Relaxed structures: P63/mmc Hf(0001) on Pnma PtSi(101)

14 cells of Hf(0001) on 4 of PtSi(101), with [5-4-10] along [10-1]; the film is strained by −1.1% and −3.0% in the plane and +0.8% along its normal. The learned potential PET-MAD placed the film on the substrate, for up to three pairs of terminations. DFT then relaxed up to 6 Å on each side of the interface, with the rest of the substrate held and the rest of the film rigid, and the same atoms of each slab alone.

The interface (Hf70Pt48Si48), relaxed in r2SCAN+rVV10:
166
Lattice="0 8.1648 0 -14.4246 0 0 0 0 35.84" pbc="T T F"
Si -13.524 5.942 6.518
Si -9.918 5.942 6.518
Si -6.311 5.942 6.518
Si -2.705 5.942 6.518
Pt -13.525 0.203 6.65
Pt -9.918 0.203 6.65
Pt -6.312 0.203 6.65
Pt -2.706 0.203 6.65
Pt -11.726 4.354 6.613
Pt -8.12 4.354 6.613
Pt -4.514 4.354 6.613
Pt -0.908 4.354 6.613
Si -13.526 2.577 7.179
Si -9.919 2.577 7.179
Si -6.313 2.577 7.179
Si -2.707 2.577 7.179
Si -11.72 0.484 8.084
Si -8.114 0.484 8.084
Si -4.507 0.484 8.084
Si -0.901 0.484 8.084
Si -11.712 5.231 8.758
Si -8.106 5.231 8.758
Si -4.5 5.231 8.758
Si -0.893 5.231 8.758
Pt -11.727 2.79 9.012
Pt -8.121 2.79 9.012
Pt -4.515 2.79 9.012
Pt -0.909 2.79 9.012
Pt -13.514 6.804 9.041
Pt -9.908 6.804 9.041
Pt -6.302 6.804 9.041
Pt -2.696 6.804 9.041
Pt -11.715 0.395 10.535
Pt -8.108 0.395 10.535
Pt -4.502 0.395 10.535
Pt -0.896 0.395 10.535
Pt -13.529 4.449 10.596
Pt -9.922 4.449 10.596
Pt -6.316 4.449 10.596
Pt -2.71 4.449 10.596
Si -13.52 2.035 10.713
Si -9.914 2.035 10.713
Si -6.308 2.035 10.713
Si -2.702 2.035 10.713
Si -13.523 6.823 11.415
Si -9.917 6.823 11.415
Si -6.311 6.823 11.415
Si -2.705 6.823 11.415
Si -11.72 4.743 12.187
Si -8.114 4.743 12.187
Si -4.508 4.743 12.187
Si -0.901 4.743 12.187
Si -11.708 1.371 12.897
Si -8.113 1.399 12.88
Si -4.504 1.384 12.895
Si -0.916 1.368 12.88
Pt -2.698 3.045 13.049
Pt -6.295 3.065 13.02
Pt -11.71 7.131 13.031
Pt -4.523 7.143 12.989
Pt -0.922 7.12 13.016
Pt -8.112 7.152 12.987
Pt -13.522 3.01 13.059
Pt -9.905 3.03 13.082
Pt -6.337 0.749 14.528
Pt -8.094 4.85 14.548
Pt -13.58 0.604 14.591
Pt -9.877 0.67 14.63
Pt -2.742 0.674 14.566
Pt -11.714 4.729 14.618
Pt -4.506 4.833 14.557
Pt -0.886 4.758 14.607
Si -9.934 6.403 14.799
Si -2.685 6.42 14.817
Si -6.307 6.494 14.79
Si -13.5 6.361 14.854
Si -6.225 3.025 15.437
Si -13.559 2.941 15.476
Si -9.777 3.036 15.538
Si -2.704 2.977 15.458
Si -11.777 0.843 16.301
Si -0.894 0.848 16.578
Si -4.452 1.043 16.581
Si -8.175 1.091 16.577
Si -4.595 5.885 16.907
Si -8.084 5.973 16.933
Pt -11.707 3.115 16.971
Pt -0.928 3.244 17.027
Pt -4.451 3.454 16.989
Pt -7.9 3.576 17.008
Si -11.701 5.596 17.044
Si -0.97 5.73 16.968
Pt -10.028 7.396 17.036
Pt -2.733 7.468 17.03
Pt -6.291 7.633 16.97
Pt -13.483 7.394 17.098
Hf -2.505 1.899 19.008
Hf -13.8 1.534 19.066
Hf -3.227 4.929 19.101
Hf -6.459 5.309 19.076
Hf -10.786 0.872 19.169
Hf -5.622 2.294 19.156
Hf -7.785 8.128 19.222
Hf -9.616 5.824 19.312
Hf -1.182 7.257 19.312
Hf -4.489 7.64 19.256
Hf -8.636 2.899 19.402
Hf -0.221 4.421 19.372
Hf -11.674 3.715 19.498
Hf -12.54 6.631 19.475
Hf -5.098 4.22 21.569
Hf -12.421 0.311 21.719
Hf -1.029 0.845 21.678
Hf -4.08 1.314 21.667
Hf -2.078 3.643 21.668
Hf -8.155 4.815 21.726
Hf -3.037 6.545 21.698
Hf -6.205 7.091 21.682
Hf -9.382 7.762 21.692
Hf -7.147 1.832 21.76
Hf -10.252 2.489 21.845
Hf -13.415 3.101 21.811
Hf -14.401 6.035 21.839
Hf -11.293 5.423 21.899
Hf -7.557 0.139 24.325
Hf -10.648 0.722 24.325
Hf -13.739 1.305 24.325
Hf -2.406 1.889 24.325
Hf -5.497 2.472 24.325
Hf -8.588 3.055 24.325
Hf -11.679 3.638 24.325
Hf -0.345 4.221 24.325
Hf -3.436 4.805 24.325
Hf -6.527 5.388 24.325
Hf -9.618 5.971 24.325
Hf -12.709 6.554 24.325
Hf -1.375 7.137 24.325
Hf -4.466 7.721 24.325
Hf -12.344 0.17 26.9
Hf -1.01 0.753 26.9
Hf -4.101 1.336 26.9
Hf -7.192 1.92 26.9
Hf -10.283 2.503 26.9
Hf -13.374 3.086 26.9
Hf -2.04 3.669 26.9
Hf -5.131 4.252 26.9
Hf -8.222 4.836 26.9
Hf -11.313 5.419 26.9
Hf -14.404 6.002 26.9
Hf -3.071 6.585 26.9
Hf -6.162 7.168 26.9
Hf -9.253 7.752 26.9
Hf -7.551 0.144 29.349
Hf -10.642 0.727 29.349
Hf -13.733 1.31 29.349
Hf -2.4 1.893 29.349
Hf -5.491 2.477 29.349
Hf -8.581 3.06 29.349
Hf -11.672 3.643 29.349
Hf -0.339 4.226 29.349
Hf -3.43 4.809 29.349
Hf -6.521 5.393 29.349
Hf -9.612 5.976 29.349
Hf -12.703 6.559 29.349
Hf -1.369 7.142 29.349
Hf -4.46 7.725 29.349

The strained slab of P63/mmc Hf(0001) alone (Hf70), relaxed in r2SCAN+rVV10:
70
Lattice="0 8.1648 0 -14.4246 0 0 0 0 24" pbc="T T F"
Hf -7.547 0.153 6.999
Hf -10.639 0.736 6.999
Hf -13.729 1.319 6.999
Hf -2.396 1.902 7
Hf -5.487 2.486 6.999
Hf -8.578 3.069 7
Hf -11.668 3.652 7
Hf -0.335 4.235 6.999
Hf -3.426 4.818 6.999
Hf -6.517 5.402 7
Hf -9.608 5.985 6.999
Hf -12.699 6.568 7
Hf -1.365 7.151 7
Hf -4.456 7.734 6.999
Hf -12.351 0.168 9.393
Hf -1.017 0.751 9.393
Hf -4.109 1.334 9.393
Hf -7.199 1.918 9.393
Hf -10.29 2.501 9.393
Hf -13.382 3.084 9.393
Hf -2.048 3.667 9.393
Hf -5.139 4.25 9.393
Hf -8.23 4.834 9.393
Hf -11.321 5.417 9.393
Hf -14.412 6 9.393
Hf -3.078 6.583 9.393
Hf -6.169 7.167 9.393
Hf -9.26 7.75 9.393
Hf -7.575 0.148 11.999
Hf -10.666 0.731 11.999
Hf -13.757 1.314 11.999
Hf -2.423 1.897 11.999
Hf -5.514 2.481 11.999
Hf -8.605 3.064 11.999
Hf -11.696 3.647 11.999
Hf -0.362 4.23 11.999
Hf -3.453 4.813 11.999
Hf -6.544 5.397 11.999
Hf -9.635 5.98 11.999
Hf -12.726 6.563 11.999
Hf -1.393 7.146 11.999
Hf -4.484 7.729 11.999
Hf -12.361 0.179 14.574
Hf -1.027 0.762 14.574
Hf -4.118 1.345 14.574
Hf -7.209 1.929 14.574
Hf -10.3 2.512 14.574
Hf -13.391 3.095 14.574
Hf -2.058 3.678 14.574
Hf -5.149 4.261 14.574
Hf -8.24 4.845 14.574
Hf -11.33 5.428 14.574
Hf -14.421 6.011 14.574
Hf -3.088 6.594 14.574
Hf -6.179 7.177 14.574
Hf -9.27 7.761 14.574
Hf -7.568 0.153 17.024
Hf -10.659 0.736 17.024
Hf -13.75 1.319 17.024
Hf -2.417 1.902 17.024
Hf -5.508 2.486 17.024
Hf -8.599 3.069 17.024
Hf -11.69 3.652 17.024
Hf -0.356 4.235 17.024
Hf -3.447 4.818 17.024
Hf -6.538 5.402 17.024
Hf -9.629 5.985 17.024
Hf -12.72 6.568 17.024
Hf -1.387 7.151 17.024
Hf -4.478 7.734 17.024
